Relaxed structures: P4mm BaTiO3(100) on F-43m AlSb(100)

5 cells of BaTiO3(100) on 4 of AlSb(100), with [02-1] along [01-1]; the film is strained by −1.9% and −3.4% in the plane and +4.1% along its normal. The learned potential PET-MAD placed the film on the substrate, for up to three pairs of terminations. DFT then relaxed up to 6 Å on each side of the interface, with the rest of the substrate held and the rest of the film rigid, and the same atoms of each slab alone.

The strained slab of P4mm BaTiO3(100) alone (25 Ba, 75 O and 25 Ti atoms), relaxed in r2SCAN+rVV10:
125
Lattice="0 8.7189 0 -8.7189 0 0 0 0 32" pbc="T T F"
O -6.15 0.849 6.749
O -3.532 1.715 6.748
O -0.918 2.593 6.749
O -7.019 3.459 6.748
O -4.406 4.337 6.749
O -1.788 5.203 6.747
O -7.893 6.08 6.749
O -5.276 6.946 6.748
O -2.662 7.824 6.749
O -0.045 8.69 6.748
Ti -4.332 0 6.915
Ti -7.82 1.744 6.915
Ti -2.588 3.487 6.915
Ti -6.076 5.231 6.915
Ti -0.844 6.975 6.915
Ba -1.739 0.864 8.82
O -7.858 1.73 8.761
Ba -5.226 2.607 8.819
O -2.627 3.474 8.761
Ba -8.714 4.351 8.819
O -6.114 5.218 8.761
Ba -3.483 6.095 8.819
O -0.883 6.962 8.761
Ba -6.97 7.839 8.819
O -4.37 8.706 8.761
O -6.122 0.857 10.858
O -3.506 1.728 10.858
O -0.891 2.601 10.858
O -6.993 3.472 10.858
O -4.378 4.345 10.858
O -1.762 5.216 10.858
O -7.866 6.089 10.858
O -5.25 6.96 10.858
O -2.635 7.833 10.858
O -0.018 8.703 10.858
Ti -7.82 1.74 10.966
Ti -2.588 3.484 10.966
Ti -6.076 5.228 10.966
Ti -0.844 6.972 10.966
Ti -4.332 8.715 10.966
O -7.853 1.737 12.838
O -2.621 3.481 12.838
O -6.109 5.225 12.838
O -0.878 6.968 12.838
O -4.365 8.712 12.838
Ba -1.732 0.857 12.991
Ba -5.22 2.601 12.991
Ba -8.708 4.345 12.991
Ba -3.476 6.089 12.991
Ba -6.964 7.832 12.991
O -6.138 0.868 14.967
O -3.515 1.742 14.968
O -0.907 2.611 14.967
O -7.003 3.485 14.968
O -4.394 4.355 14.967
O -1.771 5.229 14.968
O -7.882 6.099 14.967
O -5.259 6.973 14.968
O -2.651 7.843 14.967
O -0.027 8.717 14.968
Ti -7.801 1.72 15.137
Ti -2.57 3.464 15.137
Ti -6.057 5.207 15.137
Ti -0.826 6.951 15.137
Ti -4.314 8.695 15.137
O -7.853 1.737 16.976
O -2.621 3.481 16.976
O -6.109 5.225 16.976
O -0.878 6.968 16.976
O -4.365 8.712 16.976
Ba -1.732 0.857 17.13
Ba -5.22 2.601 17.13
Ba -8.708 4.345 17.13
Ba -3.476 6.089 17.13
Ba -6.964 7.832 17.13
O -6.138 0.868 19.105
O -3.515 1.742 19.107
O -0.907 2.611 19.105
O -7.003 3.485 19.107
O -4.394 4.355 19.105
O -1.771 5.229 19.107
O -7.882 6.099 19.105
O -5.259 6.973 19.107
O -2.651 7.843 19.105
O -0.027 8.717 19.107
Ti -7.801 1.72 19.276
Ti -2.57 3.464 19.276
Ti -6.057 5.207 19.276
Ti -0.826 6.951 19.276
Ti -4.314 8.695 19.276
Ba -1.731 0.856 21.192
O -7.843 1.733 21.161
Ba -5.218 2.6 21.192
O -2.612 3.477 21.161
Ba -8.706 4.343 21.192
O -6.099 5.221 21.161
Ba -3.474 6.087 21.192
O -0.868 6.965 21.161
Ba -6.962 7.831 21.192
O -4.355 8.708 21.161
O -6.095 0.862 23.262
Ti -7.838 1.733 23.322
O -3.479 1.732 23.262
O -0.864 2.606 23.262
O -6.966 3.476 23.262
Ti -2.607 3.477 23.322
O -4.352 4.349 23.262
Ti -6.094 5.221 23.322
O -1.735 5.22 23.262
O -7.839 6.093 23.262
O -5.223 6.964 23.262
Ti -0.863 6.965 23.322
O -2.608 7.837 23.262
O -8.71 8.707 23.262
Ti -4.35 8.709 23.322
Ba -1.736 0.859 25.207
O -7.839 1.734 25.21
Ba -5.224 2.602 25.207
O -2.607 3.478 25.21
Ba -8.712 4.346 25.207
O -6.095 5.222 25.21
Ba -3.48 6.09 25.207
O -0.863 6.965 25.21
Ba -6.968 7.834 25.207
O -4.351 8.709 25.21

The interface (32 Al, 25 Ba, 75 O, 32 Sb and 25 Ti atoms), relaxed in r2SCAN+rVV10:
189
Lattice="0 8.7189 0 -8.7189 0 0 0 0 57.6" pbc="T T F"
Sb -6.259 0.012 7.026
Sb -2.444 0.012 7.02
Sb -6.804 4.372 7.02
Sb -1.899 4.371 7.026
Al -8.712 0.039 7.758
Al -4.352 4.399 7.758
Al -6.523 2.194 8.606
Al -2.176 2.189 8.606
Al -6.535 6.549 8.606
Al -2.163 6.553 8.606
Sb -8.709 2.143 10.197
Sb -4.35 2.217 10.203
Sb -4.349 6.503 10.197
Sb -8.709 6.577 10.203
Al -4.359 0 11.736
Al 0 0 11.736
Al -4.359 4.359 11.736
Al 0 4.359 11.736
Sb -6.539 0 13.277
Sb -2.18 0 13.277
Sb -6.539 4.359 13.277
Sb -2.18 4.359 13.277
Al -6.539 2.18 14.818
Al -2.18 2.18 14.818
Al -6.539 6.539 14.818
Al -2.18 6.539 14.818
Sb -4.359 2.18 16.36
Sb 0 2.18 16.36
Sb -4.359 6.539 16.36
Sb 0 6.539 16.36
Al -4.359 0 17.901
Al 0 0 17.901
Al -4.359 4.359 17.901
Al 0 4.359 17.901
Sb -6.539 0 19.442
Sb -2.18 0 19.442
Sb -6.539 4.359 19.442
Sb -2.18 4.359 19.442
Al -6.539 2.18 20.984
Al -2.18 2.18 20.984
Al -6.539 6.539 20.984
Al -2.18 6.539 20.984
Sb -4.359 2.18 22.525
Sb 0 2.18 22.525
Sb -4.359 6.539 22.525
Sb 0 6.539 22.525
Al -4.359 0 24.066
Al 0 0 24.066
Al -4.359 4.359 24.066
Al 0 4.359 24.066
Sb -6.546 4.377 25.557
Sb -2.17 4.389 25.614
Sb -6.533 8.681 25.556
Sb -2.188 8.672 25.615
Al -6.545 2.168 27.047
Al -2.183 2.172 27.108
Al -6.53 6.529 27.159
Al -2.173 6.529 27.265
Sb -8.699 1.803 28.589
Sb -4.393 2.517 28.59
Sb -4.415 6.471 28.796
Sb -8.644 6.556 28.798
Al -5.185 0.215 29.631
Al -7.861 4.086 29.629
O -5.673 0.307 31.256
O -7.374 3.978 31.253
Ba -8.284 1.222 32.144
Ba -4.763 3.04 32.148
Ba -6.52 6.494 32.145
Ba -1.353 4.771 32.204
Ba -2.974 8.207 32.204
O -2.165 2.13 32.269
O -3.89 5.617 32.299
O -0.437 7.365 32.298
O -6.524 2.131 33.979
O -3.961 1.251 34.093
O -0.366 3.012 34.091
O -5.703 4.715 34.112
O -8.234 5.547 34.109
O -4.811 7.434 34.111
O -7.343 8.266 34.11
O -1.29 0.379 34.204
Ti -2.163 2.128 34.156
O -3.038 3.882 34.206
Ti -3.909 5.615 34.188
O -2.163 6.49 34.214
Ti -0.416 7.361 34.187
Ti -5.651 0.399 34.425
Ti -7.394 3.86 34.424
O -5.665 0.424 36.217
O -2.164 2.132 36.197
O -7.385 3.842 36.215
O -3.951 5.636 36.204
O -0.377 7.348 36.201
Ba -8.345 1.221 36.293
Ba -4.697 3.03 36.294
Ba -1.338 4.757 36.279
Ba -6.521 6.485 36.293
Ba -2.985 8.211 36.279
O -1.296 0.415 38.276
O -3.914 1.28 38.278
O -6.527 2.159 38.276
O -0.426 3.024 38.278
O -3.04 3.903 38.276
O -5.657 4.767 38.278
O -8.271 5.647 38.276
O -2.17 6.511 38.278
O -4.783 7.391 38.276
O -7.401 8.255 38.278
Ti -5.636 0.335 38.447
Ti -2.148 2.079 38.447
Ti -7.38 3.822 38.447
Ti -3.892 5.566 38.447
Ti -0.404 7.31 38.447
O -5.653 0.386 40.286
O -2.166 2.13 40.286
O -7.397 3.874 40.286
O -3.909 5.618 40.286
O -0.422 7.362 40.286
Ba -8.261 1.241 40.439
Ba -4.773 2.985 40.439
Ba -1.286 4.729 40.439
Ba -6.517 6.472 40.439
Ba -3.029 8.216 40.439
O -1.296 0.415 42.415
O -3.914 1.28 42.416
O -6.527 2.159 42.415
O -0.426 3.024 42.416
O -3.04 3.903 42.415
O -5.657 4.767 42.416
O -8.271 5.647 42.415
O -2.17 6.511 42.416
O -4.783 7.391 42.415
O -7.401 8.255 42.416
Ti -5.636 0.335 42.585
Ti -2.148 2.079 42.585
Ti -7.38 3.822 42.585
Ti -3.892 5.566 42.585
Ti -0.404 7.31 42.585
O -5.653 0.386 44.424
O -2.166 2.13 44.424
O -7.397 3.874 44.424
O -3.909 5.618 44.424
O -0.422 7.362 44.424
Ba -8.261 1.241 44.577
Ba -4.773 2.985 44.577
Ba -1.286 4.729 44.577
Ba -6.517 6.472 44.577
Ba -3.029 8.216 44.577
O -1.288 0.38 46.534
O -3.903 1.25 46.535
O -6.519 2.123 46.534
O -0.416 2.994 46.535
O -3.032 3.867 46.534
O -5.647 4.738 46.535
O -8.263 5.611 46.534
O -2.16 6.482 46.535
O -4.776 7.355 46.534
O -7.391 8.226 46.535
Ti -5.652 0.376 46.602
Ti -2.164 2.12 46.602
Ti -7.396 3.864 46.602
Ti -3.908 5.608 46.602
Ti -0.42 7.351 46.602
O -5.646 0.385 48.562
Ba -8.268 1.241 48.634
O -2.159 2.129 48.562
Ba -4.78 2.985 48.634
O -7.39 3.872 48.562
Ba -1.293 4.729 48.634
O -3.903 5.616 48.562
Ba -6.524 6.472 48.634
O -0.415 7.36 48.562
Ba -3.037 8.216 48.634
Ti -5.677 0.296 50.498
Ti -2.189 2.04 50.498
Ti -7.42 3.784 50.498
Ti -3.933 5.527 50.498
Ti -0.445 7.271 50.498
O -1.275 0.455 50.61
O -3.867 1.321 50.611
O -6.506 2.199 50.61
O -0.379 3.065 50.611
O -3.019 3.943 50.61
O -5.611 4.809 50.611
O -8.25 5.687 50.61
O -2.123 6.552 50.611
O -4.762 7.43 50.61
O -7.354 8.296 50.611

The strained slab of P4mm BaTiO3(100) alone (25 Ba, 75 O and 25 Ti atoms), relaxed in r2SCAN+rVV10:
125
Lattice="0 8.7189 0 -8.7189 0 0 0 0 32" pbc="T T F"
O -5.651 0.378 6.827
Ba -8.265 1.248 6.842
O -2.163 2.122 6.827
Ba -4.778 2.991 6.842
O -7.395 3.865 6.826
Ba -1.29 4.734 6.842
O -3.907 5.609 6.827
Ba -6.522 6.478 6.842
O -0.42 7.353 6.827
Ba -3.034 8.222 6.842
Ti -5.65 0.373 8.801
O -1.291 0.379 8.775
O -3.907 1.25 8.775
O -6.522 2.122 8.775
Ti -2.163 2.116 8.801
O -0.419 2.994 8.775
Ti -7.394 3.86 8.803
O -3.035 3.866 8.775
O -5.651 4.738 8.775
O -8.266 5.61 8.775
Ti -3.906 5.604 8.801
O -2.163 6.482 8.775
Ti -0.419 7.348 8.801
O -4.779 7.354 8.775
O -7.394 8.225 8.775
O -5.652 0.38 10.797
O -2.164 2.124 10.797
O -7.396 3.867 10.796
O -3.908 5.611 10.797
O -0.421 7.355 10.798
Ba -8.265 1.243 10.859
Ba -4.777 2.987 10.859
Ba -1.29 4.731 10.859
Ba -6.521 6.475 10.859
Ba -3.033 8.218 10.858
O -1.296 0.405 12.835
O -3.914 1.27 12.836
O -6.527 2.149 12.835
O -0.426 3.014 12.836
O -3.04 3.893 12.835
O -5.657 4.757 12.836
O -8.271 5.637 12.835
O -2.17 6.501 12.836
O -4.783 7.381 12.835
O -7.401 8.245 12.836
Ti -5.636 0.325 13.005
Ti -2.148 2.068 13.005
Ti -7.38 3.812 13.005
Ti -3.892 5.556 13.005
Ti -0.404 7.3 13.005
O -5.653 0.376 14.844
O -2.166 2.12 14.844
O -7.397 3.864 14.844
O -3.909 5.608 14.844
O -0.422 7.351 14.844
Ba -8.261 1.231 14.997
Ba -4.773 2.975 14.997
Ba -1.286 4.719 14.997
Ba -6.517 6.462 14.997
Ba -3.029 8.206 14.997
O -1.296 0.405 16.973
O -3.914 1.27 16.974
O -6.527 2.149 16.973
O -0.426 3.014 16.974
O -3.04 3.893 16.973
O -5.657 4.757 16.974
O -8.271 5.637 16.973
O -2.17 6.501 16.974
O -4.783 7.381 16.973
O -7.401 8.245 16.974
Ti -5.636 0.325 17.143
Ti -2.148 2.068 17.143
Ti -7.38 3.812 17.143
Ti -3.892 5.556 17.143
Ti -0.404 7.3 17.143
O -5.653 0.376 18.982
O -2.166 2.12 18.982
O -7.397 3.864 18.982
O -3.909 5.608 18.982
O -0.422 7.351 18.982
Ba -8.261 1.231 19.135
Ba -4.773 2.975 19.135
Ba -1.286 4.719 19.135
Ba -6.517 6.462 19.135
Ba -3.029 8.206 19.135
O -1.288 0.37 21.092
O -3.903 1.24 21.093
O -6.519 2.113 21.092
O -0.416 2.984 21.093
O -3.032 3.857 21.092
O -5.647 4.728 21.093
O -8.263 5.601 21.092
O -2.16 6.472 21.093
O -4.776 7.345 21.092
O -7.391 8.216 21.093
Ti -5.652 0.366 21.16
Ti -2.164 2.11 21.16
Ti -7.396 3.854 21.16
Ti -3.908 5.598 21.16
Ti -0.42 7.341 21.16
O -5.646 0.375 23.121
O -2.159 2.119 23.121
O -7.39 3.862 23.121
O -3.903 5.606 23.121
O -0.415 7.35 23.121
Ba -8.268 1.231 23.192
Ba -4.78 2.975 23.192
Ba -1.293 4.719 23.192
Ba -6.524 6.462 23.192
Ba -3.037 8.206 23.192
Ti -5.677 0.286 25.056
Ti -2.189 2.03 25.056
Ti -7.42 3.774 25.056
Ti -3.933 5.517 25.056
Ti -0.445 7.261 25.056
O -1.275 0.445 25.168
O -3.867 1.311 25.169
O -6.506 2.189 25.168
O -0.379 3.055 25.169
O -3.019 3.933 25.168
O -5.611 4.799 25.169
O -8.25 5.677 25.168
O -2.123 6.543 25.169
O -4.762 7.42 25.168
O -7.354 8.286 25.169
